Hexagonal Mg3Y3IrSi2 from first principles

This crystal was built from Mg3Y3PtSi2 (P-62m; itself a constructed crystal) by replacing Pt by Ir.

Method
The geometry is from r2SCAN (our DFT code, 500 eV cutoff) under symmetry constraints. Single-point runs followed with the hybrid HSE06 (our DFT code). Values from PBEsol (our DFT code) follow a separate relaxation.

Computing times, on virtual CPUs of a shared AMD EPYC server
Method | k-points | One run
r2SCAN (our DFT code) | 6×6×8 | 55 s on 1 CPU
PBEsol (our DFT code) | 6×6×8 | 33 s on 1 CPU
SCAN (GPAW) | 6×6×8 | not given
HSE06 (our DFT code) | 6×6×8 | 53 s on 8 CPUs
HSE12s (our DFT code) | 6×6×8 | 44 s on 8 CPUs
One run is the wall time to compute the 9-atom cell from scratch, at fixed geometry with those k-points, plus any analysis of its bands, orbitals and charges, which differs between methods.

The resistivity is only the part that phonons cause in a perfect, ordered crystal, by the Boltzmann equation with harmonic phonons and no thermal expansion. In tests, half of 74 compounds measured 1.1 to 2 times r2SCAN's value, or 1.2 to 2.1 times PBEsol's, in part from their defects. A quarter measured more, carbides often several times as much, and a few about a third less than was computed. Spin-orbit coupling is left out, and can matter with Ir: in tests with Ta, W, Re, Ir and Pt, leaving it out put the resistivity 4 to 36% low. The mean over directions is the inverse of the mean conductivity, and is near a polycrystal's value. HSE06 tends to make a metal's bands too wide and its moments too large, so a GGA is often nearer to measurement. The density of states is a broadened average over interpolated bands, and can be 20% or more from the value at the Fermi level itself.

Structure
Hexagonal, P-62m (No. 189), with a = 7.189 Å, c = 4.268 Å
Mg 3g (0, 0.2384, 1/2)
Si 2d (1/3, 2/3, 1/2)
Y 3f (0, 0.5891, 0)
Ir 1a (0, 0, 0)

Stability
At 0 K, r2SCAN finds no imaginary vibration in a supercell of 108 atoms.

Properties
Property | r2SCAN | HSE06 | PBEsol
Formation energy (eV/atom) | −0.718 | n/a | −0.659
Volume per atom (Å³) | 21.22 | n/a | 20.67
Resistivity from phonons at 300 K (mean over directions), in μΩ cm | 39.8 | n/a | 37.2
Bulk modulus (GPa) | n/a | n/a | 82
Density of states at E_F (states/eV per atom) | 0.45 | 0.38 | 0.50

It has no band gap in r2SCAN. It has none in HSE06 or HSE12s either. GAM in the program VASP disagrees on the formation energy, giving −0.335 eV/atom.